Relaxed structures: P63/mmc Ti2GaN(0001) on P41212 SiO2(001)

10 cells of Ti2GaN(0001) on 3 of SiO2(001), with [1-100] along [100]; the film is strained by −0.7% and −4.5% in the plane and +1.5% along its normal. The learned potential PET-MAD placed the film on the substrate, for up to three pairs of terminations. DFT then relaxed up to 6 Å on each side of the interface, with the rest of the substrate held and the rest of the film rigid, and the same atoms of each slab alone.

The interface (20 Ga, 20 N, 66 O, 33 Si and 40 Ti atoms), relaxed in r2SCAN+rVV10:
179
Lattice="4.9536 0 0 0 14.861 0 0 0 44.8" pbc="T T F"
O 3.043 1.301 6.838
O 3.043 6.255 6.838
O 3.043 11.208 6.838
Si 1.907 0.943 7.763
Si 1.907 5.896 7.763
Si 1.907 10.85 7.763
O 1.261 4.457 8.063
O 1.261 9.41 8.063
O 1.261 14.364 8.063
O 1.221 1.936 8.835
O 1.221 6.889 8.835
O 1.221 11.843 8.835
Si 1.504 3.454 9.31
Si 1.504 8.407 9.31
Si 1.504 13.361 9.31
O 3.039 3.633 9.782
O 3.039 8.587 9.782
O 3.039 13.54 9.782
O 0.56 3.786 10.57
O 0.56 8.74 10.57
O 0.56 13.693 10.57
Si 3.986 3.989 11.038
Si 3.986 8.943 11.038
Si 3.986 13.896 11.038
O 3.769 0.571 11.481
O 3.769 5.525 11.481
O 3.769 10.479 11.481
O 3.651 3.046 12.302
O 3.651 7.999 12.302
O 3.651 12.953 12.302
Si 3.441 1.513 12.752
Si 3.441 6.466 12.752
Si 3.441 11.42 12.752
O 1.908 1.302 13.202
O 1.908 6.256 13.202
O 1.908 11.21 13.202
O 4.385 1.174 14.016
O 4.385 6.128 14.016
O 4.385 11.082 14.016
Si 0.964 0.964 14.466
Si 0.964 5.918 14.466
Si 0.964 10.872 14.466
O 1.174 4.385 14.916
O 1.174 9.338 14.916
O 1.174 14.292 14.916
O 1.302 1.908 15.73
O 1.302 6.862 15.73
O 1.302 11.815 15.73
Si 1.513 3.441 16.18
Si 1.513 8.395 16.18
Si 1.513 13.348 16.18
O 3.046 3.651 16.63
O 3.046 8.605 16.63
O 3.046 13.559 16.63
O 0.569 3.779 17.444
O 0.569 8.733 17.444
O 0.569 13.687 17.444
Si 3.989 3.989 17.893
Si 3.989 8.943 17.893
Si 3.989 13.897 17.893
O 3.779 0.569 18.343
O 3.779 5.523 18.343
O 3.779 10.476 18.343
O 3.651 3.046 19.157
O 3.651 7.999 19.157
O 3.651 12.953 19.157
Si 3.441 1.513 19.607
Si 3.441 6.466 19.607
Si 3.441 11.42 19.607
O 1.884 11.275 20.01
O 1.903 1.355 20.068
O 1.905 6.263 20.06
O 4.382 1.095 20.854
O 4.379 6.079 20.863
O 4.358 11.048 20.872
Si 0.967 0.927 21.312
Si 0.962 5.9 21.319
Si 0.958 10.861 21.263
O 1.24 9.307 21.588
O 1.32 14.267 21.721
O 1.233 4.376 21.782
O 1.197 1.877 22.602
O 1.245 6.867 22.58
O 1.259 11.774 22.56
Si 1.549 8.42 22.898
Si 1.541 3.393 23.02
Si 1.616 13.294 22.982
O 3.114 8.556 23.278
O 3.117 3.453 23.396
O 3.195 13.312 23.364
O 0.595 8.938 24.107
O 0.674 13.794 24.219
O 0.596 3.817 24.298
Si 3.994 8.757 24.642
Si 4.09 13.313 24.742
Si 4.004 3.411 24.767
O 4.201 1.807 25.441
O 4.683 11.832 25.375
O 4.088 7.264 25.52
Ti 0.757 10.392 26.682
Ti 0.863 13.28 26.716
Ti 0.767 1.437 26.791
Ti 0.886 4.37 26.801
Ti 3.266 5.879 26.776
Ti 0.77 7.364 26.82
Ti 3.29 11.811 26.84
Ti 3.283 14.821 26.797
Ti 3.254 8.833 26.946
Ti 3.249 2.879 26.988
N 4.952 14.788 27.934
N 2.445 1.396 28.043
N 0.018 2.907 28.015
N 2.462 4.403 28.034
N 4.949 5.863 27.957
N 2.462 7.33 28.008
N 4.949 8.848 27.992
N 2.434 10.354 27.98
N 0 11.822 28.01
N 2.478 13.301 27.964
Ti 4.14 13.31 29.144
Ti 1.649 14.773 29.135
Ti 4.138 1.399 29.179
Ti 1.642 2.9 29.206
Ti 4.137 4.403 29.185
Ti 1.643 5.875 29.172
Ti 4.123 7.338 29.181
Ti 1.637 8.85 29.157
Ti 4.134 10.332 29.171
Ti 1.652 11.814 29.161
Ga 0.846 1.414 31.359
Ga 3.323 2.9 31.359
Ga 0.846 4.386 31.359
Ga 3.323 5.872 31.359
Ga 0.846 7.359 31.359
Ga 3.323 8.845 31.359
Ga 0.846 10.331 31.359
Ga 3.323 11.817 31.359
Ga 0.846 13.303 31.359
Ga 3.323 14.789 31.359
Ti 4.145 1.412 33.515
Ti 1.668 2.898 33.515
Ti 4.145 4.384 33.515
Ti 1.668 5.87 33.515
Ti 4.145 7.356 33.515
Ti 1.668 8.843 33.515
Ti 4.145 10.329 33.515
Ti 1.668 11.815 33.515
Ti 4.145 13.301 33.515
Ti 1.668 14.787 33.515
N 2.486 1.412 34.701
N 0.01 2.898 34.701
N 2.486 4.384 34.701
N 0.01 5.87 34.701
N 2.486 7.356 34.701
N 0.01 8.842 34.701
N 2.486 10.328 34.701
N 0.01 11.814 34.701
N 2.486 13.301 34.701
N 0.01 14.787 34.701
Ti 0.829 1.411 35.875
Ti 3.306 2.897 35.875
Ti 0.829 4.383 35.875
Ti 3.306 5.869 35.875
Ti 0.829 7.355 35.875
Ti 3.306 8.841 35.875
Ti 0.829 10.327 35.875
Ti 3.306 11.813 35.875
Ti 0.829 13.3 35.875
Ti 3.306 14.786 35.875
Ga 4.135 1.408 38.062
Ga 1.658 2.894 38.062
Ga 4.135 4.38 38.062
Ga 1.658 5.866 38.062
Ga 4.135 7.352 38.062
Ga 1.658 8.838 38.062
Ga 4.135 10.324 38.062
Ga 1.658 11.811 38.062
Ga 4.135 13.297 38.062
Ga 1.658 14.783 38.062

The strained slab of P63/mmc Ti2GaN(0001) alone (20 Ga, 20 N and 40 Ti atoms), relaxed in r2SCAN+rVV10:
80
Lattice="4.9536 0 0 0 14.861 0 0 0 25.6" pbc="T T F"
Ti 0.588 0.99 7.186
Ti 3.064 2.475 7.186
Ti 0.588 3.962 7.186
Ti 3.064 5.448 7.186
Ti 0.588 6.934 7.186
Ti 3.064 8.42 7.186
Ti 0.588 9.906 7.186
Ti 3.064 11.392 7.186
Ti 0.588 12.878 7.186
Ti 3.064 14.364 7.186
N 2.246 0.99 8.346
N 4.723 2.476 8.346
N 2.246 3.962 8.346
N 4.723 5.448 8.346
N 2.246 6.934 8.346
N 4.723 8.42 8.346
N 2.246 9.906 8.346
N 4.723 11.392 8.346
N 2.246 12.878 8.346
N 4.723 14.364 8.346
Ti 3.904 0.99 9.522
Ti 1.427 2.476 9.522
Ti 3.904 3.962 9.522
Ti 1.427 5.448 9.522
Ti 3.904 6.934 9.522
Ti 1.427 8.42 9.522
Ti 3.904 9.906 9.522
Ti 1.427 11.393 9.522
Ti 3.904 12.879 9.522
Ti 1.427 14.365 9.522
Ga 0.616 0.991 11.711
Ga 3.093 2.477 11.711
Ga 0.616 3.963 11.711
Ga 3.093 5.449 11.711
Ga 0.616 6.935 11.711
Ga 3.093 8.421 11.711
Ga 0.616 9.908 11.711
Ga 3.093 11.394 11.711
Ga 0.616 12.88 11.711
Ga 3.093 14.366 11.711
Ti 3.915 0.989 13.867
Ti 1.438 2.475 13.867
Ti 3.915 3.961 13.867
Ti 1.438 5.447 13.867
Ti 3.915 6.933 13.867
Ti 1.438 8.419 13.867
Ti 3.915 9.905 13.867
Ti 1.438 11.391 13.867
Ti 3.915 12.877 13.867
Ti 1.438 14.364 13.867
N 2.256 0.989 15.053
N 4.733 2.475 15.053
N 2.256 3.961 15.053
N 4.733 5.447 15.053
N 2.256 6.933 15.053
N 4.733 8.419 15.053
N 2.256 9.905 15.053
N 4.733 11.391 15.053
N 2.256 12.877 15.053
N 4.733 14.363 15.053
Ti 0.599 0.988 16.227
Ti 3.075 2.474 16.227
Ti 0.599 3.96 16.227
Ti 3.075 5.446 16.227
Ti 0.599 6.932 16.227
Ti 3.075 8.418 16.227
Ti 0.599 9.904 16.227
Ti 3.075 11.39 16.227
Ti 0.599 12.876 16.227
Ti 3.075 14.362 16.227
Ga 3.904 0.985 18.414
Ga 1.427 2.471 18.414
Ga 3.904 3.957 18.414
Ga 1.427 5.443 18.414
Ga 3.904 6.929 18.414
Ga 1.427 8.415 18.414
Ga 3.904 9.901 18.414
Ga 1.427 11.387 18.414
Ga 3.904 12.873 18.414
Ga 1.427 14.36 18.414

The interface (20 Ga, 20 N, 66 O, 33 Si and 40 Ti atoms), relaxed in r2SCAN+rVV10:
179
Lattice="4.9536 0 0 0 14.861 0 0 0 44.8" pbc="T T F"
O 4.165 1.311 7.023
O 4.165 6.264 7.023
O 4.165 11.218 7.023
Si 0.475 0.944 7.768
Si 0.475 5.897 7.768
Si 0.475 10.851 7.768
O 1.103 4.433 7.935
O 1.103 9.387 7.935
O 1.103 14.34 7.935
O 1.343 1.916 8.703
O 1.343 6.87 8.703
O 1.343 11.824 8.703
Si 1.529 3.457 9.153
Si 1.529 8.41 9.153
Si 1.529 13.364 9.153
O 3.064 3.669 9.591
O 3.064 8.622 9.591
O 3.064 13.576 9.591
O 0.587 3.775 10.432
O 0.587 8.728 10.432
O 0.587 13.682 10.432
Si 4 3.99 10.866
Si 4 8.944 10.866
Si 4 13.897 10.866
O 3.791 0.576 11.304
O 3.791 5.529 11.304
O 3.791 10.483 11.304
O 3.651 3.046 12.124
O 3.651 7.999 12.124
O 3.651 12.953 12.124
Si 3.441 1.513 12.573
Si 3.441 6.466 12.573
Si 3.441 11.42 12.573
O 1.908 1.302 13.023
O 1.908 6.256 13.023
O 1.908 11.21 13.023
O 4.385 1.174 13.837
O 4.385 6.128 13.837
O 4.385 11.082 13.837
Si 0.964 0.964 14.287
Si 0.964 5.918 14.287
Si 0.964 10.872 14.287
O 1.174 4.385 14.737
O 1.174 9.338 14.737
O 1.174 14.292 14.737
O 1.302 1.908 15.551
O 1.302 6.862 15.551
O 1.302 11.815 15.551
Si 1.513 3.441 16.001
Si 1.513 8.395 16.001
Si 1.513 13.348 16.001
O 3.046 3.651 16.451
O 3.046 8.605 16.451
O 3.046 13.559 16.451
O 0.569 3.779 17.265
O 0.569 8.733 17.265
O 0.569 13.687 17.265
Si 3.989 3.989 17.715
Si 3.989 8.943 17.715
Si 3.989 13.897 17.715
O 3.779 0.569 18.165
O 3.779 5.523 18.165
O 3.779 10.476 18.165
O 3.651 3.046 18.979
O 3.651 7.999 18.979
O 3.651 12.953 18.979
Si 3.441 1.513 19.429
Si 3.441 6.466 19.429
Si 3.441 11.42 19.429
O 1.886 11.256 19.818
O 1.912 1.211 19.85
O 1.91 6.201 19.88
O 4.394 1.243 20.707
O 4.377 6.159 20.7
O 4.375 11.078 20.704
Si 0.967 0.944 21.131
Si 0.949 5.895 21.141
Si 0.976 10.858 21.085
O 1.245 9.303 21.42
O 1.04 4.357 21.621
O 1.011 14.264 21.623
O 1.477 1.876 22.348
O 1.332 6.852 22.386
O 1.373 11.77 22.365
Si 1.609 8.409 22.714
Si 1.508 3.414 22.844
Si 1.45 13.31 22.845
O 3.164 8.627 23.093
O 3.013 3.884 23.24
O 2.964 13.723 23.255
O 0.654 8.87 23.94
O 0.501 3.473 24.12
O 0.46 13.467 24.14
Si 4.065 8.568 24.462
Si 3.909 3.932 24.609
Si 3.866 13.821 24.609
O 4.491 5.415 25.23
O 4.005 0.562 25.277
O 3.797 9.982 25.374
Ti 0.542 6.824 26.546
Ti 0.573 0.936 26.636
Ti 0.67 3.946 26.564
Ti 3.085 11.381 26.626
Ti 3.093 2.412 26.653
Ti 3.082 5.418 26.698
Ti 3.077 8.388 26.744
Ti 0.585 9.871 26.655
Ti 0.686 12.866 26.665
Ti 3.061 14.354 26.832
N 4.76 2.441 27.787
N 2.283 3.928 27.819
N 2.235 6.884 27.824
N 4.751 8.387 27.832
N 2.271 9.895 27.825
N 4.759 11.365 27.81
N 2.252 0.973 27.891
N 4.752 5.404 27.868
N 2.269 12.834 27.89
N 4.778 14.327 27.866
Ti 3.945 0.97 29.028
Ti 1.455 2.455 28.985
Ti 3.945 3.916 28.998
Ti 1.457 5.419 29.008
Ti 3.935 6.905 29.012
Ti 1.445 8.388 28.992
Ti 3.92 9.887 29.016
Ti 1.454 11.349 29.016
Ti 3.943 12.831 29.035
Ti 1.45 14.334 29.057
Ga 0.651 0.957 31.205
Ga 3.128 2.443 31.205
Ga 0.651 3.929 31.205
Ga 3.128 5.415 31.205
Ga 0.651 6.901 31.205
Ga 3.128 8.387 31.205
Ga 0.651 9.873 31.205
Ga 3.128 11.36 31.205
Ga 0.651 12.846 31.205
Ga 3.128 14.332 31.205
Ti 3.95 0.955 33.361
Ti 1.473 2.441 33.361
Ti 3.95 3.927 33.361
Ti 1.473 5.413 33.361
Ti 3.95 6.899 33.361
Ti 1.473 8.385 33.361
Ti 3.95 9.871 33.361
Ti 1.473 11.357 33.361
Ti 3.95 12.843 33.361
Ti 1.473 14.329 33.361
N 2.292 0.954 34.546
N 4.768 2.441 34.546
N 2.292 3.927 34.546
N 4.768 5.413 34.546
N 2.292 6.899 34.546
N 4.768 8.385 34.546
N 2.292 9.871 34.546
N 4.768 11.357 34.546
N 2.292 12.843 34.546
N 4.768 14.329 34.546
Ti 0.634 0.953 35.721
Ti 3.111 2.439 35.721
Ti 0.634 3.926 35.721
Ti 3.111 5.412 35.721
Ti 0.634 6.898 35.721
Ti 3.111 8.384 35.721
Ti 0.634 9.87 35.721
Ti 3.111 11.356 35.721
Ti 0.634 12.842 35.721
Ti 3.111 14.328 35.721
Ga 3.94 0.951 37.908
Ga 1.463 2.437 37.908
Ga 3.94 3.923 37.908
Ga 1.463 5.409 37.908
Ga 3.94 6.895 37.908
Ga 1.463 8.381 37.908
Ga 3.94 9.867 37.908
Ga 1.463 11.353 37.908
Ga 3.94 12.839 37.908
Ga 1.463 14.325 37.908
